Relaxed point defects in BeZnP4 (P21/c)

Each is one defect in a periodic cell, named by the atoms that it adds and removes. Nearby atoms may have rearranged, and its site needn't be the most stable one. Unless it was free, the lattice is the bulk crystal's, which may come from another functional.

One Be vacancy (Be7P32Zn8, charge +2), relaxed in r2SCAN:
47
Lattice="7.008 0 7.1545 1.5609 6.9778 -7.1611 -1.5609 6.9778 7.1611" pbc="T T T"
P 1.478 8.761 -4.403
Be 1.644 5.222 -4.339
P 2.781 7.04 -4.069
P 3.606 7.467 -2.071
Zn 5.576 6.304 -1.598
P 0.722 1.725 -0.795
P 0.695 8.681 -0.797
Be 0.924 5.229 -0.744
Be 0.894 12.237 -0.744
P 2.05 3.427 -0.479
P 2.094 7.024 -0.525
P 2.001 10.419 -0.46
P 6.481 6.931 0.514
P 2.809 10.024 1.542
P 2.803 3.045 1.561
Zn 2.949 7.636 1.62
Zn 4.799 4.157 1.969
Zn 4.805 11.118 1.985
P 4.957 6.524 2.057
P -0.045 8.743 2.795
P 1.182 3.554 2.925
P 1.298 10.455 3.071
P 1.139 6.964 3.181
P 5.718 3.519 4.105
P 5.792 6.924 4.052
P 5.738 10.508 4.085
Be 6.95 8.743 4.322
P 7.086 5.19 4.367
P 2.062 7.477 5.11
Zn 2.148 2.87 5.166
Zn 2.229 9.82 5.166
P 4.179 3.937 5.591
Zn 4.03 6.317 5.557
P 4.211 10.907 5.614
P 0.532 7.041 6.638
P 4.986 3.511 7.596
P 4.99 10.503 7.615
P 4.984 6.909 7.725
Be 6.136 1.717 7.893
P 6.323 5.2 7.892
Be 6.174 8.704 7.928
P 6.294 12.242 7.934
Zn 1.428 7.644 8.763
P 3.411 6.504 9.19
P 4.263 6.908 11.187
P 5.549 5.223 11.525
Be 5.374 8.739 11.478

One Be vacancy (Be7P32Zn8, charge -2), loosely relaxed in r2SCAN:
47
Lattice="7.008 0 7.1545 1.5609 6.9778 -7.1611 -1.5609 6.9778 7.1611" pbc="T T T"
P 1.494 8.813 -4.37
Be 1.616 5.223 -4.349
P 2.788 7.046 -4.053
P 3.594 7.437 -2.045
Zn 5.608 6.321 -1.611
P 0.669 1.7 -0.786
Be 0.801 5.254 -0.76
P 0.668 8.686 -0.789
Be 0.817 12.232 -0.798
P 1.997 3.44 -0.463
P 2.069 7.016 -0.524
P 2.009 10.421 -0.483
P 6.496 6.948 0.512
P 2.802 3.022 1.544
P 2.811 10.041 1.525
Zn 2.916 7.627 1.638
Zn 4.805 4.141 1.973
P 4.969 6.526 2.03
Zn 4.857 11.106 1.982
P -0.069 8.738 2.794
P 1.272 3.559 3.019
P 1.183 6.96 3.125
P 1.293 10.453 3.054
P 5.781 6.915 4.036
P 5.717 3.51 4.085
P 5.715 10.516 4.13
Be 6.963 8.754 4.319
P 7.11 5.189 4.351
Zn 2.171 2.851 5.092
P 2.031 7.464 5.092
Zn 2.168 9.823 5.189
P 4.195 3.915 5.609
Zn 4.019 6.321 5.563
P 4.179 10.899 5.649
P 0.52 7.013 6.626
P 5.041 3.579 7.612
P 5.005 10.52 7.64
P 4.956 6.914 7.656
Be 6.175 1.744 7.928
Be 6.174 8.694 7.926
P 6.343 12.263 7.936
P 6.376 5.283 7.993
Zn 1.427 7.616 8.741
P 3.435 6.509 9.191
P 4.258 6.87 11.206
P 5.599 5.149 11.476
Be 5.407 8.721 11.485

One Be vacancy (Be7P32Zn8, charge +1, atomic moments summing to 0.5 μB), relaxed in r2SCAN:
47
Lattice="7.008 0 7.1545 1.5609 6.9778 -7.1611 -1.5609 6.9778 7.1611" pbc="T T T"
P 1.47 8.761 -4.4
Be 1.64 5.222 -4.338
P 2.784 7.039 -4.065
P 3.593 7.457 -2.062
Zn 5.581 6.308 -1.599
P 0.699 1.724 -0.792
P 0.676 8.687 -0.793
Be 0.892 12.237 -0.759
Be 0.903 5.229 -0.734
P 2.045 3.427 -0.484
P 2.08 7.028 -0.522
P 2.005 10.417 -0.465
P 6.497 6.928 0.517
P 2.799 3.047 1.547
P 2.804 10.032 1.54
Zn 2.935 7.637 1.633
Zn 4.8 4.155 1.971
P 4.964 6.527 2.044
Zn 4.805 11.121 1.978
P -0.06 8.743 2.801
P 1.209 3.534 2.957
P 1.294 10.453 3.066
P 1.161 6.969 3.164
P 5.79 6.932 4.047
P 5.724 3.527 4.099
P 5.747 10.521 4.084
Be 6.964 8.751 4.321
P 7.093 5.204 4.374
P 2.049 7.468 5.112
Zn 2.148 2.864 5.15
Zn 2.221 9.814 5.163
P 4.179 3.93 5.584
Zn 4.029 6.318 5.558
P 4.215 10.904 5.615
P 0.526 7.039 6.636
P 4.975 3.503 7.594
P 4.992 10.498 7.619
P 4.997 6.896 7.73
Be 6.155 1.716 7.896
P 6.319 5.179 7.93
Be 6.187 8.696 7.931
P 6.31 12.23 7.927
Zn 1.417 7.642 8.758
P 3.411 6.516 9.189
P 4.253 6.924 11.188
P 5.558 5.238 11.503
Be 5.396 8.751 11.482

One Be vacancy (Be7P32Zn8, charge -1, atomic moments summing to 0.6 μB), loosely relaxed in r2SCAN:
47
Lattice="7.008 0 7.1545 1.5609 6.9778 -7.1611 -1.5609 6.9778 7.1611" pbc="T T T"
P 1.498 8.805 -4.376
Be 1.625 5.225 -4.341
P 2.787 7.042 -4.058
P 3.585 7.435 -2.05
Zn 5.587 6.313 -1.594
P 0.675 1.708 -0.788
P 0.668 8.685 -0.79
Be 0.85 12.231 -0.81
Be 0.853 5.24 -0.724
P 2.02 3.432 -0.462
P 2.077 7.024 -0.512
P 2.01 10.418 -0.488
P 6.503 6.937 0.521
P 2.813 3.016 1.547
P 2.8 10.045 1.525
Zn 2.929 7.639 1.644
Zn 4.808 4.141 1.973
P 4.97 6.522 2.034
Zn 4.819 11.12 1.978
P -0.065 8.743 2.802
P 1.27 3.556 2.998
P 1.193 6.974 3.134
P 1.294 10.457 3.059
P 5.79 6.926 4.039
P 5.724 3.52 4.095
P 5.722 10.514 4.103
Be 6.974 8.757 4.316
P 7.105 5.199 4.377
Zn 2.163 2.85 5.092
P 2.04 7.463 5.103
Zn 2.189 9.818 5.179
P 4.19 3.914 5.604
Zn 4.026 6.317 5.551
P 4.198 10.899 5.634
P 0.52 7.018 6.622
P 4.999 3.53 7.615
P 5.004 10.511 7.631
P 4.958 6.915 7.686
Be 6.181 1.726 7.925
Be 6.186 8.696 7.933
P 6.341 12.244 7.924
P 6.316 5.238 7.978
Zn 1.415 7.622 8.74
P 3.416 6.518 9.194
P 4.232 6.904 11.206
P 5.564 5.198 11.444
Be 5.409 8.737 11.486

One Zn vacancy (Be8P32Zn7, charge -2), loosely relaxed in r2SCAN:
47
Lattice="7.008 0 7.1545 1.5609 6.9778 -7.1611 -1.5609 6.9778 7.1611" pbc="T T T"
P 1.494 8.735 -4.367
Be 1.614 5.243 -4.329
P 2.842 7.024 -4.083
P 3.562 7.408 -2.064
Zn 5.606 6.344 -1.627
P 0.696 1.676 -0.778
Be 0.834 5.244 -0.762
P 0.662 8.683 -0.789
Be 0.854 12.263 -0.773
P 2.014 3.45 -0.454
P 2.063 7.017 -0.511
P 2.003 10.421 -0.485
P 6.507 6.941 0.505
P 2.826 3.003 1.514
P 2.806 10.045 1.525
Zn 2.968 7.644 1.588
Zn 4.776 4.148 1.961
P 4.982 6.53 2.026
Zn 4.8 11.234 1.973
Be 0.06 5.2 2.814
P -0.103 8.76 2.785
P 1.321 3.461 3.024
P 1.229 7.033 3.097
P 1.287 10.44 3.06
P 5.775 6.917 4.04
P 5.713 3.515 4.093
P 5.722 10.502 4.077
Be 6.974 8.742 4.312
P 7.103 5.191 4.363
Zn 2.185 2.812 5.147
P 1.994 7.413 5.129
Zn 2.18 9.792 5.188
P 4.202 3.919 5.632
Zn 4.024 6.333 5.581
P 4.208 10.907 5.616
P 0.558 7.016 6.708
P 5 3.538 7.641
P 5.002 10.524 7.626
P 4.92 6.924 7.705
Be 6.198 1.726 7.924
P 6.341 5.267 7.938
Be 6.159 8.694 7.911
P 6.347 12.251 7.937
P 3.328 6.625 9.174
P 4.226 6.906 11.157
P 5.56 5.191 11.522
Be 5.4 8.724 11.514

One P vacancy (Be8P31Zn8, charge +1), loosely relaxed in r2SCAN:
47
Lattice="7.008 0 7.1545 1.5609 6.9778 -7.1611 -1.5609 6.9778 7.1611" pbc="T T T"
P 1.533 8.812 -4.44
Be 1.565 5.196 -4.342
P 2.741 7.008 -4.036
P 3.588 7.44 -2.063
Zn 5.585 6.314 -1.616
P 0.685 8.701 -0.819
Be 0.816 12.221 -0.784
P 0.726 1.796 -0.702
Be 0.852 5.228 -0.746
P 2.074 7.026 -0.538
P 2.002 10.437 -0.509
P 2.007 3.453 -0.238
P 6.475 6.94 0.496
P 2.788 10.049 1.526
Zn 2.943 7.654 1.582
Zn 5.048 4.215 2.039
P 4.957 6.556 2.035
Zn 4.8 11.148 1.978
P 1.378 3.449 2.826
Be 0.077 5.182 2.8
P -0.104 8.758 2.8
P 1.227 7.036 3.122
P 1.255 10.443 3.076
P 5.782 6.928 4.046
P 5.705 3.493 4.144
P 5.718 10.495 4.07
Be 6.962 8.745 4.301
P 7.096 5.178 4.373
Zn 2.182 2.846 5.065
P 2.018 7.445 5.132
Zn 2.141 9.828 5.27
P 4.177 3.944 5.627
Zn 4.02 6.332 5.557
P 4.198 10.905 5.596
P 0.477 7.011 6.614
P 4.981 3.567 7.628
P 5.006 10.497 7.58
P 4.94 6.954 7.66
Be 6.109 1.736 7.897
P 6.332 5.29 7.929
Be 6.18 8.706 7.902
P 6.322 12.252 7.931
Zn 1.335 7.178 8.751
P 3.468 6.566 9.215
P 4.246 6.911 11.226
P 5.568 5.172 11.508
Be 5.407 8.743 11.524

One P vacancy (Be8P31Zn8, charge -1), loosely relaxed in r2SCAN:
47
Lattice="7.008 0 7.1545 1.5609 6.9778 -7.1611 -1.5609 6.9778 7.1611" pbc="T T T"
P 1.536 8.845 -4.369
Be 1.579 5.2 -4.334
P 2.741 7.039 -4.018
P 3.589 7.451 -2.023
Zn 5.592 6.317 -1.606
P 0.719 1.816 -0.773
Be 0.862 5.194 -0.8
P 0.65 8.683 -0.807
Be 0.814 12.236 -0.771
P 2.097 3.482 -0.474
P 2.042 7.006 -0.545
P 1.977 10.427 -0.487
P 6.501 6.96 0.509
P 2.774 10.035 1.504
Zn 2.915 7.636 1.563
Zn 4.898 4.186 2.016
P 4.94 6.558 2.007
Zn 4.809 11.118 1.972
P -0.108 8.764 2.792
Be 0.131 5.138 2.857
P 1.461 3.453 3.029
P 1.287 10.438 3.046
P 1.222 7.031 3.126
P 5.752 6.927 4.018
P 5.673 3.496 4.127
P 5.727 10.499 4.083
Be 6.976 8.734 4.294
P 7.066 5.189 4.353
Zn 2.116 2.872 5.149
P 2.038 7.457 5.123
Zn 2.128 9.846 5.156
Zn 4.028 6.308 5.558
P 4.189 10.897 5.585
P 4.171 3.91 5.664
P 0.47 7.049 6.609
P 4.969 10.5 7.595
P 5.02 3.545 7.653
P 4.967 6.914 7.669
Be 6.225 1.744 7.934
Be 6.167 8.696 7.912
P 6.311 12.248 7.942
P 6.386 5.252 7.954
Zn 1.327 7.294 8.749
P 3.45 6.54 9.201
P 4.23 6.917 11.21
P 5.566 5.189 11.513
Be 5.41 8.746 11.528

One P vacancy (Be8P31Zn8, charge -3), relaxed in r2SCAN:
47
Lattice="7.008 0 7.1545 1.5609 6.9778 -7.1611 -1.5609 6.9778 7.1611" pbc="T T T"
P 1.483 8.814 -4.354
Be 1.639 5.234 -4.325
P 2.853 7.113 -4.102
P 3.618 7.445 -2.032
Zn 5.607 6.299 -1.59
P 0.527 1.644 -0.912
P 0.695 8.644 -0.791
Be 0.828 12.21 -0.782
Be 1.085 4.988 -0.559
P 2.109 6.972 -0.517
P 1.998 10.39 -0.395
P 2.799 3.481 0.313
P 6.526 6.947 0.53
Zn 2.989 7.619 1.626
P 2.766 10.015 1.629
Zn 4.603 4.16 1.716
Zn 4.786 11.164 1.94
P 5.005 6.492 2.072
P -0.119 8.743 2.793
Be 0.053 5.185 2.902
P 1.226 7.023 3.118
P 1.253 3.489 3.238
P 1.253 10.423 3.175
P 5.643 3.5 3.989
P 5.753 10.504 4.046
P 5.813 6.858 4.093
Be 6.978 8.71 4.306
P 7.145 5.079 4.422
P 2 7.426 5.142
Zn 2.145 2.84 5.253
Zn 2.116 9.814 5.413
P 4.207 3.904 5.618
Zn 4.024 6.296 5.56
P 4.243 10.869 5.586
P 0.404 7.027 6.579
P 5.011 3.513 7.628
P 5.037 10.511 7.604
P 4.986 6.893 7.66
Be 6.228 1.719 7.894
Be 6.2 8.687 7.9
P 6.359 12.248 7.945
P 6.397 5.197 7.993
Zn 1.283 8.15 8.487
P 3.322 6.592 9.061
P 4.12 6.928 11.121
Be 5.289 8.693 11.432
P 5.519 5.247 11.496

One P vacancy (Be8P31Zn8, charge -2, atomic moments summing to 0.5 μB), relaxed in r2SCAN:
47
Lattice="7.008 0 7.1545 1.5609 6.9778 -7.1611 -1.5609 6.9778 7.1611" pbc="T T T"
P 1.476 8.797 -4.391
Be 1.633 5.227 -4.333
P 2.844 7.092 -4.104
P 3.613 7.444 -2.056
Zn 5.605 6.305 -1.598
P 0.554 1.668 -0.894
P 0.691 8.644 -0.793
Be 0.814 12.206 -0.78
Be 1.077 5.013 -0.56
P 2.116 6.983 -0.521
P 1.991 10.394 -0.442
P 6.514 6.945 0.519
P 2.758 3.479 0.551
Zn 3 7.63 1.62
P 2.779 10.024 1.587
Zn 4.653 4.161 1.803
Zn 4.788 11.164 1.936
P 5.012 6.502 2.073
P -0.115 8.758 2.79
Be 0.036 5.201 2.87
P 1.272 3.477 3.075
P 1.226 7.039 3.118
P 1.265 10.432 3.153
P 5.666 3.503 4.009
P 5.835 6.866 4.085
P 5.706 10.489 4.065
Be 6.972 8.724 4.315
P 7.16 5.084 4.424
P 1.992 7.427 5.149
Zn 2.171 2.846 5.17
Zn 2.054 9.812 5.476
P 4.212 3.921 5.606
Zn 4.031 6.315 5.554
P 4.204 10.879 5.622
P 0.398 7.016 6.578
P 4.999 3.519 7.619
P 5.025 10.516 7.62
P 4.984 6.908 7.652
Be 6.196 1.715 7.867
Be 6.195 8.696 7.903
P 6.35 12.252 7.944
P 6.381 5.209 7.977
Zn 1.347 8.003 8.504
P 3.354 6.583 9.077
P 4.15 6.922 11.129
Be 5.311 8.696 11.447
P 5.506 5.214 11.506

One interstitial Be atom (Be9P32Zn8, charge -2), loosely relaxed in r2SCAN:
49
Lattice="7.008 0 7.1545 1.5609 6.9778 -7.1611 -1.5609 6.9778 7.1611" pbc="T T T"
P 1.419 8.807 -4.357
Be 1.588 5.23 -4.332
P 2.738 7.066 -4.018
P 3.542 7.451 -2.013
Zn 5.561 6.322 -1.595
P 0.533 1.688 -0.831
Be 0.66 5.322 -0.832
P 0.595 8.681 -0.788
Be 0.793 12.24 -0.805
P 1.713 3.513 -0.61
P 1.993 7.01 -0.527
P 1.945 10.421 -0.478
P 6.456 6.96 0.516
Be 2.413 3.21 1.341
P 2.714 10.023 1.536
Zn 2.874 7.628 1.583
Zn 4.828 4.14 2.01
P 4.884 6.509 1.988
Zn 4.789 10.994 1.991
Be 0.004 5.215 2.841
P -0.136 8.793 2.818
P 1.262 3.492 3.085
P 1.167 7.043 3.132
P 1.284 10.444 3.138
P 5.654 6.942 4.005
P 5.674 3.558 4.12
P 5.687 10.499 4.116
P 7.018 5.274 4.328
Be 6.891 8.737 4.324
P 1.957 7.433 5.137
Zn 2.122 2.865 5.164
Zn 2.156 9.76 5.543
P 4.16 3.929 5.649
Zn 3.96 6.326 5.592
P 4.206 10.923 5.66
P 0.418 7.001 6.631
P 4.981 3.538 7.638
P 4.825 6.951 7.721
P 5.087 10.596 7.651
Be 6.126 1.733 7.924
P 6.269 5.306 7.949
Be 6.126 8.72 7.947
P 6.384 12.333 7.926
P 2.608 9.263 8.07
Zn 1.332 7.501 8.787
P 3.331 6.336 9.211
P 4.126 6.895 11.16
P 5.496 5.211 11.508
Be 5.296 8.719 11.461

One interstitial Be atom (Be9P32Zn8, charge -4), loosely relaxed in r2SCAN:
49
Lattice="7.008 0 7.1545 1.5609 6.9778 -7.1611 -1.5609 6.9778 7.1611" pbc="T T T"
Be 1.607 5.209 -4.312
P 1.459 8.743 -4.323
P 2.797 7.025 -4
P 3.596 7.421 -1.983
Zn 5.546 6.174 -1.607
P 0.648 1.686 -0.832
P 0.632 8.683 -0.811
Be 0.791 12.199 -0.823
P 2.054 3.394 -0.715
Be 0.838 5.172 -0.714
P 2.036 6.995 -0.528
P 1.994 10.399 -0.505
P 6.505 6.932 0.478
P 3.336 2.884 0.971
P 2.751 10.027 1.515
Zn 2.922 7.623 1.59
Zn 4.85 11.146 1.903
P 4.997 6.599 2.043
Zn 4.72 4.291 2.112
Be 0.043 5.087 2.849
P -0.127 8.593 2.772
P 1.187 10.346 2.97
P 1.239 6.905 3.127
P 1.212 3.409 3.287
P 5.668 10.475 4.011
P 5.683 3.525 4.115
P 5.734 6.904 4.098
Be 6.919 8.72 4.301
P 7.088 5.196 4.392
Zn 2.147 9.712 4.94
P 2.047 7.335 5.083
Zn 2.204 2.796 5.258
P 4.084 10.806 5.468
Zn 4.044 6.229 5.63
P 4.226 3.877 5.745
P 0.481 6.972 6.59
Be 3.734 9.588 7.228
P 4.449 7.573 7.488
P 5.122 3.547 7.713
Be 6.204 1.714 7.933
Be 6.218 8.625 7.947
P 6.458 5.212 8.003
P 6.389 12.294 7.972
P 5.298 10.524 8.441
Zn 1.325 7.634 8.75
P 3.356 6.578 9.113
P 4.115 6.894 11.166
P 5.488 5.184 11.478
Be 5.342 8.688 11.456

One interstitial Be atom (Be9P32Zn8, charge -1, atomic moments summing to 0.5 μB), loosely relaxed in r2SCAN:
49
Lattice="7.008 0 7.1545 1.5609 6.9778 -7.1611 -1.5609 6.9778 7.1611" pbc="T T T"
Be 1.582 5.232 -4.33
P 1.404 8.802 -4.343
P 2.734 7.069 -4.016
P 3.542 7.45 -2.013
Zn 5.555 6.337 -1.585
P 0.575 1.686 -0.81
Be 0.717 5.293 -0.815
P 0.598 8.675 -0.782
Be 0.792 12.232 -0.802
P 1.824 3.474 -0.554
P 2.002 7.011 -0.524
P 1.936 10.415 -0.457
P 6.463 6.961 0.523
Be 2.363 3.238 1.476
P 2.727 10.019 1.542
Zn 2.887 7.623 1.587
Zn 4.835 4.155 1.985
P 4.901 6.512 2.005
Zn 4.788 11.029 1.984
Be -0.017 5.222 2.845
P -0.145 8.778 2.813
P 1.165 7.037 3.119
P 1.264 10.443 3.107
P 1.212 3.501 3.162
P 5.669 6.926 4.026
P 5.662 3.532 4.106
P 5.679 10.502 4.111
P 7.024 5.237 4.338
Be 6.881 8.73 4.334
P 1.966 7.433 5.116
Zn 2.116 2.849 5.209
Zn 2.153 9.804 5.306
P 4.151 3.924 5.644
Zn 3.96 6.318 5.587
P 4.2 10.936 5.647
P 0.43 6.992 6.616
P 4.98 3.539 7.631
P 5.079 10.589 7.641
P 4.851 6.946 7.706
Be 6.137 1.735 7.934
P 6.287 5.293 7.945
Be 6.127 8.713 7.94
P 6.373 12.324 7.929
P 2.476 9.319 7.961
Zn 1.321 7.478 8.773
P 3.349 6.393 9.217
P 4.134 6.908 11.185
P 5.487 5.212 11.513
Be 5.315 8.724 11.481

One interstitial Zn atom (Be8P32Zn9, charge -2), relaxed in r2SCAN:
49
Lattice="7.008 0 7.1545 1.5609 6.9778 -7.1611 -1.5609 6.9778 7.1611" pbc="T T T"
P 1.452 8.743 -4.395
Be 1.643 5.207 -4.29
P 2.875 7.012 -4.042
P 3.68 7.479 -2.071
Zn 5.632 6.255 -1.56
P 0.665 1.721 -0.788
Be 0.923 5.284 -0.798
P 0.696 8.684 -0.792
Be 0.847 12.226 -0.731
P 2.154 7.034 -0.563
P 2.031 3.449 -0.481
P 2.037 10.419 -0.482
P 6.604 6.839 0.499
P 2.818 3.053 1.535
Zn 3.017 7.631 1.577
P 2.759 10.018 1.565
Zn 4.729 11.154 1.93
Zn 4.841 4.175 1.979
P 5.04 6.528 2.021
P -0.071 8.72 2.837
Be 0.13 5.301 2.892
P 1.286 3.45 3.026
P 1.279 10.419 3.113
P 1.336 7.045 3.202
P 5.793 10.519 3.981
P 5.742 3.53 4.066
P 5.803 6.919 4.053
Be 6.988 8.745 4.323
P 7.136 5.203 4.379
Zn 2.213 2.881 5.109
P 2.097 7.491 5.212
Zn 2.264 9.863 5.228
P 4.2 3.974 5.532
Zn 4.106 6.328 5.609
P 4.288 10.894 5.69
P 0.523 7.036 6.663
P 4.237 2.745 7.337
P 5.017 7 7.654
P 5.043 10.499 7.724
Be 6.14 1.635 7.87
P 6.638 5.604 7.976
Be 6.215 8.731 7.955
P 6.405 12.178 8.008
Zn 5.639 3.766 8.822
Zn 1.468 7.627 8.759
P 3.498 6.51 9.156
P 4.218 6.9 11.227
Be 5.398 8.726 11.497
P 5.579 5.218 11.557

One interstitial Zn atom (Be8P32Zn9, charge -1, atomic moments summing to 0.4 μB), relaxed in r2SCAN:
49
Lattice="7.008 0 7.1545 1.5609 6.9778 -7.1611 -1.5609 6.9778 7.1611" pbc="T T T"
P 1.455 8.74 -4.401
Be 1.641 5.203 -4.299
P 2.853 7.016 -4.044
P 3.669 7.485 -2.071
Zn 5.636 6.295 -1.58
P 0.674 1.716 -0.788
Be 0.928 5.285 -0.795
P 0.706 8.683 -0.789
Be 0.863 12.223 -0.738
P 2.157 7.035 -0.555
P 2.025 3.449 -0.473
P 2.042 10.418 -0.473
P 6.585 6.83 0.517
P 2.822 3.056 1.531
Zn 3.013 7.636 1.59
P 2.767 10.027 1.57
Zn 4.846 4.157 1.986
P 5.028 6.517 2.035
Zn 4.752 11.135 1.954
P -0.068 8.729 2.833
Be 0.149 5.314 2.894
P 1.282 3.454 3.02
P 1.285 10.424 3.115
P 1.336 7.055 3.214
P 5.761 10.509 4.047
P 5.743 3.52 4.081
P 5.808 6.915 4.052
Be 6.987 8.741 4.33
P 7.137 5.196 4.379
Zn 2.201 2.882 5.107
P 2.102 7.486 5.221
Zn 2.243 9.845 5.224
P 4.192 3.961 5.544
Zn 4.106 6.325 5.619
P 4.263 10.906 5.66
P 0.528 7.034 6.671
P 4.218 2.711 7.346
P 4.999 7.007 7.676
P 5.039 10.496 7.679
Be 6.15 1.609 7.865
Be 6.215 8.731 7.946
P 6.666 5.663 7.994
P 6.402 12.176 7.991
Zn 5.681 3.785 8.692
Zn 1.456 7.634 8.769
P 3.48 6.507 9.169
P 4.234 6.907 11.211
P 5.58 5.209 11.548
Be 5.411 8.73 11.497

One interstitial P atom (Be8P33Zn8, charge +1), loosely relaxed in r2SCAN:
49
Lattice="7.008 0 7.1545 1.5609 6.9778 -7.1611 -1.5609 6.9778 7.1611" pbc="T T T"
P 1.455 8.738 -4.416
Be 1.506 5.167 -4.336
P 2.651 6.952 -3.904
P 3.532 7.406 -1.971
Zn 5.591 6.316 -1.591
P 0.574 1.87 -0.884
Be 0.666 5.383 -0.853
P 0.636 8.726 -0.784
P 1.845 3.654 -0.723
Be 0.909 12.292 -0.657
P 1.991 7.045 -0.485
P 2.02 10.448 -0.474
P 6.486 6.966 0.498
P 2.676 3.332 1.258
P 2.798 10.032 1.524
Zn 2.932 7.662 1.565
Zn 4.786 4.247 1.914
P 4.933 6.599 1.992
Zn 4.907 10.894 2.032
P -0.136 8.764 2.744
Be 0.045 5.178 2.802
P 1.296 3.405 3.003
P 1.192 7.023 3.015
P 1.252 10.44 3.006
P 5.597 3.536 4.03
P 5.704 6.966 4.01
P 5.794 10.49 4.182
P 6.975 5.221 4.303
Be 6.976 8.725 4.342
P 2.026 7.506 4.953
Zn 2.19 9.872 5.104
Zn 2.169 2.798 5.164
P 4.137 3.938 5.604
Zn 3.974 6.343 5.564
P 4.216 10.916 5.617
P 0.521 7.29 6.514
P 5 3.516 7.571
P 4.976 10.549 7.63
P 4.86 6.916 7.713
P 1.966 8.465 7.779
Be 6.167 1.733 7.873
P 6.293 5.269 7.915
Be 6.106 8.716 7.901
P 6.319 12.28 7.949
P 3.591 6.214 9.348
Zn 1.508 7.009 9.409
P 4.287 6.864 11.269
Be 5.326 8.776 11.404
P 5.654 5.189 11.621

One interstitial P atom (Be8P33Zn8, charge +3), loosely relaxed in r2SCAN:
49
Lattice="7.008 0 7.1545 1.5609 6.9778 -7.1611 -1.5609 6.9778 7.1611" pbc="T T T"
Be 1.611 5.259 -4.372
P 1.545 8.872 -4.401
P 2.779 7.094 -4.035
P 3.584 7.503 -2.045
Zn 5.594 6.403 -1.678
Be 0.832 5.275 -0.823
P 0.631 8.761 -0.805
Be 0.836 12.246 -0.786
P 0.725 1.706 -0.716
P 2.026 3.459 -0.539
P 2.046 7.054 -0.547
P 1.996 10.464 -0.501
P 6.538 7.053 0.443
P 4.431 4.859 0.868
P 2.859 3.265 1.484
Zn 2.914 7.744 1.548
P 2.796 10.109 1.496
Zn 4.815 11.167 1.935
P 5.003 6.701 1.959
Zn 4.913 2.267 2.324
Be 0.08 5.297 2.788
P -0.096 8.831 2.802
P 1.295 10.506 3.033
P 1.365 3.597 3.095
P 1.235 7.104 3.094
P 5.784 6.879 4.012
P 5.75 10.533 4.008
P 5.762 3.401 4.198
P 7.092 5.152 4.279
Be 6.976 8.771 4.29
P 2.055 7.482 5.095
Zn 2.211 9.842 5.111
Zn 2.196 2.876 5.21
Zn 4.019 6.32 5.514
P 4.203 10.994 5.47
P 4.212 3.941 5.628
P 0.559 7.011 6.625
P 4.867 10.685 7.545
P 5.015 3.626 7.627
P 4.993 6.991 7.601
Be 6.214 1.84 7.937
P 6.38 5.33 7.91
Be 6.156 8.751 7.939
P 6.308 12.33 7.928
Zn 1.364 7.388 8.75
P 3.541 6.692 9.213
P 4.326 6.94 11.248
P 5.601 5.196 11.504
Be 5.519 8.723 11.593

One interstitial P atom (Be8P33Zn8, charge -1), loosely relaxed in r2SCAN:
49
Lattice="7.008 0 7.1545 1.5609 6.9778 -7.1611 -1.5609 6.9778 7.1611" pbc="T T T"
P 1.448 8.792 -4.387
Be 1.63 5.252 -4.329
P 2.815 7.08 -4.049
P 3.566 7.42 -2.016
Zn 5.554 6.315 -1.568
P 0.608 1.644 -0.864
P 1.958 3.364 -0.77
Be 0.832 5.229 -0.753
P 0.645 8.677 -0.807
Be 0.828 12.232 -0.803
P 2.036 7.004 -0.521
P 1.977 10.407 -0.448
P 6.537 6.974 0.503
P 3.159 2.914 0.969
P 2.751 10.02 1.537
Zn 2.94 7.618 1.586
Zn 4.935 4.172 1.996
P 5.007 6.563 1.992
Zn 4.776 11.1 1.972
P 2.474 4.443 2.264
P -0.134 8.779 2.796
Be -0.086 5.266 2.895
P 1.186 7.05 3.111
P 1.278 10.445 3.065
P 0.99 3.532 3.493
P 5.747 6.934 4.021
P 5.742 3.526 4.105
P 5.696 10.531 4.092
Be 6.938 8.755 4.307
P 7.102 5.23 4.368
P 2.02 7.418 5.102
Zn 2.243 9.761 5.078
Zn 2.185 2.774 5.332
Zn 4.022 6.307 5.549
P 4.195 3.922 5.613
P 4.202 10.908 5.645
P 0.481 6.993 6.594
P 4.986 3.538 7.623
P 5.095 10.549 7.624
P 4.926 6.93 7.675
Be 6.198 1.758 7.896
Be 6.178 8.702 7.911
P 6.397 12.288 7.933
P 6.336 5.252 7.963
Zn 1.378 7.627 8.683
P 3.357 6.496 9.153
P 4.064 6.97 11.166
P 5.432 5.297 11.532
Be 5.331 8.713 11.454

One interstitial P atom (Be8P33Zn8, charge -3), relaxed in r2SCAN:
49
Lattice="7.008 0 7.1545 1.5609 6.9778 -7.1611 -1.5609 6.9778 7.1611" pbc="T T T"
P 1.287 8.64 -4.371
Be 1.638 5.228 -4.337
P 2.778 7.035 -4.089
P 3.546 7.422 -2.048
Zn 5.567 6.343 -1.595
P 0.657 1.683 -0.905
P 0.687 8.717 -0.805
Be 0.89 12.237 -0.818
Be 0.87 5.275 -0.742
P 1.95 3.403 -0.647
P 2.063 7.049 -0.463
P 2.051 10.429 -0.545
P 6.618 7.009 0.436
P 2.377 2.926 1.474
P 2.774 10.053 1.519
Zn 3.045 7.668 1.571
Zn 4.799 11.116 1.948
Zn 5.155 4.261 2.046
P 3.038 4.858 1.97
P 5.199 6.69 2.033
Be 0.017 5.212 2.796
P -0.117 8.781 2.762
P 1.231 7.047 3.009
P 1.055 3.347 3.126
P 1.288 10.431 3.096
P 5.832 3.55 4.122
P 5.804 6.953 4.128
P 5.721 10.525 4.071
P 7.171 5.258 4.41
Be 6.917 8.74 4.384
Zn 2.19 2.8 5.111
P 2.008 7.429 5.064
Zn 2.215 9.782 5.178
Zn 4.001 6.302 5.508
P 4.212 3.928 5.561
P 4.215 10.937 5.612
P 0.516 7.031 6.628
P 4.995 3.537 7.592
P 4.938 6.961 7.622
P 5.083 10.558 7.607
Be 6.252 1.763 7.866
P 6.334 5.283 7.92
Be 6.21 8.729 7.889
P 6.436 12.299 7.905
Zn 1.38 7.655 8.733
P 3.404 6.536 9.146
P 4.163 6.936 11.165
Be 5.397 8.723 11.433
P 5.535 5.24 11.493
